Relaxed crystal structures

Ti4CuAl11 (I4/mmm), relaxed in r2SCAN:
{"group": "I4/mmm", "cell": {"a": 7.897, "c": 7.78}, "sites": [["Cu", "2a", 0, 0, 0], ["Al", "2b", 0, 0, 0.5], ["Al", "4c", 0, 0.5, 0], ["Ti", "8h", 0.256, 0.256, 0], ["Al", "16n", 0, 0.2452, 0.242]]}

Ti4AuAl11 (I4/mmm), relaxed in r2SCAN:
{"group": "I4/mmm", "cell": {"a": 7.962, "c": 7.81}, "sites": [["Au", "2a", 0, 0, 0], ["Al", "2b", 0, 0, 0.5], ["Al", "4c", 0, 0.5, 0], ["Ti", "8h", 0.2589, 0.2589, 0], ["Al", "16n", 0, 0.2488, 0.2445]]}

Ti4Al3Si5 (Amm2), relaxed in r2SCAN:
{"group": "Amm2", "cell": {"a": 7.241, "b": 3.664, "c": 13.293}, "sites": [["Ti", "2a", 0, 0, 0.099], ["Ti", "2b", 0.5, 0, 0.0937], ["Ti", "4c", 0.2449, 0, 0.9116], ["Si", "2a", 0, 0, 0.4448], ["Si", "2b", 0.5, 0, 0.4353], ["Si", "4c", 0.2525, 0, 0.569], ["Si", "2a", 0, 0, 0.7559], ["Al", "2b", 0.5, 0, 0.7556], ["Al", "4c", 0.2452, 0, 0.2534]]}

Ti4CuGa11 (I4/mmm), relaxed in r2SCAN:
{"group": "I4/mmm", "cell": {"a": 7.861, "c": 7.768}, "sites": [["Cu", "2a", 0, 0, 0], ["Ga", "2b", 0, 0, 0.5], ["Ga", "4c", 0, 0.5, 0], ["Ti", "8h", 0.2574, 0.2574, 0], ["Ga", "16n", 0, 0.2439, 0.2393]]}

Ti2ReGa5 (P4/mmm), relaxed in r2SCAN:
{"group": "P4/mmm", "cell": {"a": 5.487, "c": 4.022}, "sites": [["Re", "1a", 0, 0, 0], ["Ga", "1c", 0.5, 0.5, 0], ["Ti", "2f", 0, 0.5, 0], ["Ga", "4k", 0.2391, 0.2391, 0.5]]}

Ti4AuGa2Al9 (I4/mmm), relaxed in r2SCAN:
{"group": "I4/mmm", "cell": {"a": 7.956, "c": 7.774}, "sites": [["Au", "2a", 0, 0, 0], ["Al", "2b", 0, 0, 0.5], ["Ga", "4c", 0, 0.5, 0], ["Ti", "8h", 0.2597, 0.2597, 0], ["Al", "16n", 0, 0.2478, 0.2437]]}

Ti4CuGa7Al4 (Immm), relaxed in r2SCAN:
{"group": "Immm", "cell": {"a": 7.879, "b": 7.812, "c": 7.776}, "sites": [["Cu", "2a", 0, 0, 0], ["Ga", "2b", 0, 0.5, 0.5], ["Ga", "2c", 0.5, 0.5, 0], ["Ga", "2d", 0.5, 0, 0.5], ["Ti", "8n", 0.2577, 0.2565, 0], ["Al", "8l", 0, 0.2436, 0.2397], ["Ga", "8m", 0.2451, 0, 0.2399]]}

Ti4NiGa10Ge (I4/mmm), relaxed in r2SCAN:
{"group": "I4/mmm", "cell": {"a": 7.847, "c": 7.762}, "sites": [["Ni", "2a", 0, 0, 0], ["Ge", "2b", 0, 0, 0.5], ["Ga", "4c", 0, 0.5, 0], ["Ti", "8h", 0.2645, 0.2645, 0], ["Ga", "16n", 0, 0.2414, 0.2289]]}

Ti4AgGa7Al4 (Immm), relaxed in r2SCAN:
{"group": "Immm", "cell": {"a": 7.952, "b": 7.878, "c": 7.832}, "sites": [["Ag", "2a", 0, 0, 0], ["Ga", "2b", 0, 0.5, 0.5], ["Ga", "2c", 0.5, 0.5, 0], ["Ga", "2d", 0.5, 0, 0.5], ["Ti", "8n", 0.26, 0.2592, 0], ["Al", "8l", 0, 0.2484, 0.2431], ["Ga", "8m", 0.2496, 0, 0.2433]]}

Ti4AgGa7Al4 (P-42m), relaxed in r2SCAN:
{"group": "P-42m", "cell": {"a": 5.346, "c": 8.782}, "sites": [["Ag", "1a", 0, 0, 0], ["Ga", "1d", 0.5, 0.5, 0], ["Ga", "2f", 0.5, 0, 0.5], ["Al", "2e", 0.5, 0, 0], ["Al", "1b", 0.5, 0.5, 0.5], ["Al", "1c", 0, 0, 0.5], ["Ti", "4n", 0.257, 0.257, 0.2543], ["Ga", "4n", 0.2443, 0.2443, 0.7577]]}

Ti4AgGa7Al4 (P4/mmm), relaxed in r2SCAN:
{"group": "P4/mmm", "cell": {"a": 7.965, "c": 3.886}, "sites": [["Ag", "1a", 0, 0, 0], ["Ga", "1c", 0.5, 0.5, 0], ["Ga", "2f", 0, 0.5, 0], ["Ti", "4j", 0.261, 0.261, 0], ["Al", "4m", 0.2461, 0, 0.5], ["Ga", "4o", 0.2418, 0.5, 0.5]]}

Ti4AgGa7Al4 (Pmmm), relaxed in r2SCAN:
{"group": "Pmmm", "cell": {"a": 3.792, "b": 3.84, "c": 17.09}, "sites": [["Ag", "1e", 0, 0.5, 0], ["Al", "1b", 0.5, 0, 0], ["Ti", "2q", 0, 0, 0.1284], ["Ga", "2t", 0.5, 0.5, 0.1201], ["Al", "2r", 0, 0.5, 0.2528], ["Ga", "2s", 0.5, 0, 0.2525], ["Ti", "2t", 0.5, 0.5, 0.3841], ["Ga", "2q", 0, 0, 0.3766], ["Al", "1d", 0.5, 0, 0.5], ["Ga", "1g", 0, 0.5, 0.5]]}
